Relaxed structures from a DFT study of SiF2 adsorbed on Ru(0001)

They can include metastable forms and reference structures, such as a clean host or a free molecule. Learned potentials proposed many of the starting structures, and made any amorphous part.

A slab (F2Ru64Si), relaxed in rev-vdW-DF2 with the first 32 atoms held:
67
Lattice="10.8425 0 0 -5.4212 9.3898 0 0 0 22.5" pbc="T T F"
Ru 0 1.565 6
Ru 2.711 1.565 6
Ru 5.421 1.565 6
Ru 8.132 1.565 6
Ru -1.355 3.912 6
Ru 1.355 3.912 6
Ru 4.066 3.912 6
Ru 6.777 3.912 6
Ru -2.711 6.26 6
Ru 0 6.26 6
Ru 2.711 6.26 6
Ru 5.421 6.26 6
Ru -4.066 8.607 6
Ru -1.355 8.607 6
Ru 1.355 8.607 6
Ru 4.066 8.607 6
Ru 1.355 0.783 8.138
Ru 4.066 0.783 8.138
Ru 6.777 0.783 8.138
Ru 9.487 0.783 8.138
Ru 0 3.13 8.138
Ru 2.711 3.13 8.138
Ru 5.421 3.13 8.138
Ru 8.132 3.13 8.138
Ru -1.355 5.477 8.138
Ru 1.355 5.477 8.138
Ru 4.066 5.477 8.138
Ru 6.777 5.477 8.138
Ru -2.711 7.825 8.138
Ru 0 7.825 8.138
Ru 2.711 7.825 8.138
Ru 5.421 7.825 8.138
Ru 0.011 6.26 10.245
Ru 5.421 6.257 10.243
Ru 0.009 1.558 10.272
Ru 2.716 1.56 10.27
Ru 5.426 1.561 10.271
Ru 8.139 1.552 10.278
Ru -1.356 3.904 10.255
Ru 1.361 3.911 10.268
Ru 4.073 3.91 10.267
Ru 6.787 3.905 10.256
Ru -2.704 6.251 10.277
Ru 2.718 6.258 10.271
Ru -4.061 8.603 10.277
Ru -1.347 8.601 10.277
Ru 1.362 8.607 10.275
Ru 4.071 8.609 10.278
Ru 1.355 0.783 12.333
Ru 4.07 0.784 12.332
Ru 6.773 0.78 12.335
Ru 9.496 0.781 12.336
Ru 0.004 3.133 12.33
Ru 2.711 3.132 12.329
Ru 5.423 3.133 12.331
Ru 8.135 3.111 12.335
Ru 1.353 5.472 12.329
Ru 4.073 5.473 12.33
Ru 0.012 7.827 12.331
Ru 2.713 7.82 12.332
Ru 5.418 7.827 12.33
Ru -2.709 7.854 12.349
Ru -1.308 5.468 12.372
Ru 6.735 5.47 12.371
Si -2.709 5.624 14.299
F -2.715 6.99 15.178
F 8.141 4.506 15.46

A slab (F2Ru64Si), relaxed in rev-vdW-DF2 with the first 32 atoms held:
67
Lattice="10.8425 0 0 -5.4212 9.3898 0 0 0 22.5" pbc="T T F"
Ru 0 1.565 6
Ru 2.711 1.565 6
Ru 5.421 1.565 6
Ru 8.132 1.565 6
Ru -1.355 3.912 6
Ru 1.355 3.912 6
Ru 4.066 3.912 6
Ru 6.777 3.912 6
Ru -2.711 6.26 6
Ru 0 6.26 6
Ru 2.711 6.26 6
Ru 5.421 6.26 6
Ru -4.066 8.607 6
Ru -1.355 8.607 6
Ru 1.355 8.607 6
Ru 4.066 8.607 6
Ru 1.355 0.783 8.138
Ru 4.066 0.783 8.138
Ru 6.777 0.783 8.138
Ru 9.487 0.783 8.138
Ru 0 3.13 8.138
Ru 2.711 3.13 8.138
Ru 5.421 3.13 8.138
Ru 8.132 3.13 8.138
Ru -1.355 5.477 8.138
Ru 1.355 5.477 8.138
Ru 4.066 5.477 8.138
Ru 6.777 5.477 8.138
Ru -2.711 7.825 8.138
Ru 0 7.825 8.138
Ru 2.711 7.825 8.138
Ru 5.421 7.825 8.138
Ru 0.011 6.26 10.245
Ru 5.421 6.257 10.242
Ru 0.008 1.558 10.272
Ru 2.716 1.56 10.27
Ru 5.426 1.561 10.271
Ru 8.139 1.552 10.278
Ru -1.355 3.905 10.255
Ru 1.361 3.911 10.268
Ru 4.073 3.91 10.268
Ru 6.787 3.905 10.257
Ru -2.704 6.252 10.277
Ru 2.718 6.258 10.272
Ru -4.061 8.603 10.276
Ru -1.347 8.601 10.277
Ru 1.363 8.607 10.275
Ru 4.071 8.609 10.277
Ru 1.356 0.782 12.334
Ru 4.07 0.783 12.332
Ru 6.773 0.779 12.335
Ru 9.497 0.781 12.336
Ru 0.004 3.133 12.33
Ru 2.711 3.132 12.329
Ru 5.423 3.133 12.331
Ru 8.135 3.111 12.335
Ru 1.353 5.472 12.329
Ru 4.073 5.473 12.33
Ru 0.011 7.827 12.331
Ru 2.713 7.821 12.332
Ru 5.419 7.827 12.33
Ru -2.709 7.852 12.349
Ru -1.309 5.468 12.371
Ru 6.737 5.47 12.371
Si -2.708 5.598 14.303
F -2.707 6.937 15.219
F 8.138 4.447 15.432

A slab (F2Ru64Si), relaxed in rev-vdW-DF2 with the first 32 atoms held:
67
Lattice="10.8425 0 0 -5.4212 9.3898 0 0 0 22.5" pbc="T T F"
Ru 0 1.565 6
Ru 2.711 1.565 6
Ru 5.421 1.565 6
Ru 8.132 1.565 6
Ru -1.355 3.912 6
Ru 1.355 3.912 6
Ru 4.066 3.912 6
Ru 6.777 3.912 6
Ru -2.711 6.26 6
Ru 0 6.26 6
Ru 2.711 6.26 6
Ru 5.421 6.26 6
Ru -4.066 8.607 6
Ru -1.355 8.607 6
Ru 1.355 8.607 6
Ru 4.066 8.607 6
Ru 1.355 0.783 8.138
Ru 4.066 0.783 8.138
Ru 6.777 0.783 8.138
Ru 9.487 0.783 8.138
Ru 0 3.13 8.138
Ru 2.711 3.13 8.138
Ru 5.421 3.13 8.138
Ru 8.132 3.13 8.138
Ru -1.355 5.477 8.138
Ru 1.355 5.477 8.138
Ru 4.066 5.477 8.138
Ru 6.777 5.477 8.138
Ru -2.711 7.825 8.138
Ru 0 7.825 8.138
Ru 2.711 7.825 8.138
Ru 5.421 7.825 8.138
Ru 1.355 3.909 10.242
Ru 6.788 3.913 10.245
Ru 0.007 1.563 10.268
Ru 2.721 1.558 10.257
Ru 5.421 1.557 10.255
Ru 8.138 1.563 10.268
Ru -1.348 3.911 10.272
Ru 4.072 3.904 10.277
Ru -2.703 6.26 10.275
Ru 0.005 6.262 10.278
Ru 2.716 6.256 10.276
Ru 5.43 6.254 10.277
Ru -4.061 8.604 10.271
Ru -1.348 8.594 10.278
Ru 1.364 8.6 10.272
Ru 4.072 8.602 10.27
Ru 1.357 0.786 12.331
Ru 4.069 0.764 12.335
Ru 6.78 0.786 12.33
Ru 9.488 0.784 12.329
Ru 0.007 3.126 12.33
Ru 8.129 3.125 12.329
Ru -1.353 5.473 12.332
Ru 1.353 5.479 12.33
Ru 4.067 5.506 12.349
Ru 6.788 5.48 12.331
Ru -2.714 7.822 12.335
Ru 0.009 7.823 12.336
Ru 2.711 7.825 12.333
Ru 5.425 7.826 12.332
Ru 2.67 3.123 12.371
Ru 5.469 3.12 12.371
Si 4.07 3.276 14.3
F 4.07 4.635 15.188
F 4.074 2.149 15.451

A slab (F2Ru64Si), relaxed in rev-vdW-DF2 with the first 32 atoms held:
67
Lattice="10.8425 0 0 -5.4212 9.3898 0 0 0 22.5" pbc="T T F"
Ru 0 1.565 6
Ru 2.711 1.565 6
Ru 5.421 1.565 6
Ru 8.132 1.565 6
Ru -1.355 3.912 6
Ru 1.355 3.912 6
Ru 4.066 3.912 6
Ru 6.777 3.912 6
Ru -2.711 6.26 6
Ru 0 6.26 6
Ru 2.711 6.26 6
Ru 5.421 6.26 6
Ru -4.066 8.607 6
Ru -1.355 8.607 6
Ru 1.355 8.607 6
Ru 4.066 8.607 6
Ru 1.355 0.783 8.138
Ru 4.066 0.783 8.138
Ru 6.777 0.783 8.138
Ru 9.487 0.783 8.138
Ru 0 3.13 8.138
Ru 2.711 3.13 8.138
Ru 5.421 3.13 8.138
Ru 8.132 3.13 8.138
Ru -1.355 5.477 8.138
Ru 1.355 5.477 8.138
Ru 4.066 5.477 8.138
Ru 6.777 5.477 8.138
Ru -2.711 7.825 8.138
Ru 0 7.825 8.138
Ru 2.711 7.825 8.138
Ru 5.421 7.825 8.138
Ru 0.011 6.26 10.245
Ru 5.421 6.257 10.242
Ru 0.009 1.558 10.272
Ru 2.716 1.56 10.27
Ru 5.426 1.561 10.271
Ru 8.139 1.552 10.278
Ru -1.355 3.905 10.255
Ru 1.361 3.911 10.268
Ru 4.073 3.91 10.268
Ru 6.787 3.905 10.257
Ru -2.704 6.252 10.277
Ru 2.718 6.258 10.272
Ru -4.061 8.603 10.276
Ru -1.347 8.601 10.277
Ru 1.363 8.607 10.275
Ru 4.071 8.609 10.277
Ru 1.356 0.782 12.334
Ru 4.07 0.784 12.332
Ru 6.773 0.779 12.335
Ru 9.497 0.781 12.336
Ru 0.004 3.133 12.33
Ru 2.711 3.132 12.329
Ru 5.423 3.133 12.331
Ru 8.135 3.111 12.335
Ru 1.353 5.472 12.329
Ru 4.073 5.473 12.33
Ru 0.012 7.827 12.331
Ru 2.713 7.821 12.332
Ru 5.419 7.826 12.33
Ru -2.709 7.852 12.349
Ru -1.308 5.468 12.371
Ru 6.737 5.47 12.371
Si -2.707 5.602 14.302
F -2.707 6.946 15.211
F 8.139 4.458 15.437

A slab (F2Ru64Si), relaxed in rev-vdW-DF2 with the first 32 atoms held:
67
Lattice="10.8425 0 0 -5.4212 9.3898 0 0 0 22.5" pbc="T T F"
Ru 0 1.565 6
Ru 2.711 1.565 6
Ru 5.421 1.565 6
Ru 8.132 1.565 6
Ru -1.355 3.912 6
Ru 1.355 3.912 6
Ru 4.066 3.912 6
Ru 6.777 3.912 6
Ru -2.711 6.26 6
Ru 0 6.26 6
Ru 2.711 6.26 6
Ru 5.421 6.26 6
Ru -4.066 8.607 6
Ru -1.355 8.607 6
Ru 1.355 8.607 6
Ru 4.066 8.607 6
Ru 1.355 0.783 8.138
Ru 4.066 0.783 8.138
Ru 6.777 0.783 8.138
Ru 9.487 0.783 8.138
Ru 0 3.13 8.138
Ru 2.711 3.13 8.138
Ru 5.421 3.13 8.138
Ru 8.132 3.13 8.138
Ru -1.355 5.477 8.138
Ru 1.355 5.477 8.138
Ru 4.066 5.477 8.138
Ru 6.777 5.477 8.138
Ru -2.711 7.825 8.138
Ru 0 7.825 8.138
Ru 2.711 7.825 8.138
Ru 5.421 7.825 8.138
Ru -1.353 3.914 10.242
Ru -4.06 8.598 10.245
Ru 0.01 1.563 10.277
Ru 2.717 1.569 10.255
Ru 5.432 1.561 10.272
Ru 8.138 1.563 10.276
Ru 1.367 3.907 10.257
Ru 4.081 3.913 10.278
Ru 6.778 3.907 10.277
Ru -2.705 6.254 10.272
Ru 0.005 6.255 10.268
Ru 2.716 6.258 10.271
Ru 5.425 6.254 10.275
Ru -1.351 8.603 10.268
Ru 1.363 8.605 10.27
Ru 4.075 8.603 10.277
Ru 4.065 0.778 12.33
Ru 6.776 0.782 12.333
Ru 9.463 0.767 12.349
Ru 2.728 3.136 12.335
Ru 5.427 3.123 12.336
Ru 8.129 3.131 12.33
Ru -1.348 5.474 12.33
Ru 1.353 5.474 12.331
Ru 4.066 5.482 12.335
Ru 6.782 5.477 12.332
Ru -2.707 7.83 12.329
Ru -0.001 7.823 12.329
Ru 2.711 7.821 12.332
Ru 5.425 7.813 12.331
Ru 1.388 0.747 12.371
Ru -0.014 3.168 12.371
Si 0.554 1.881 14.3
F -0.622 1.202 15.191
F 1.533 2.442 15.451
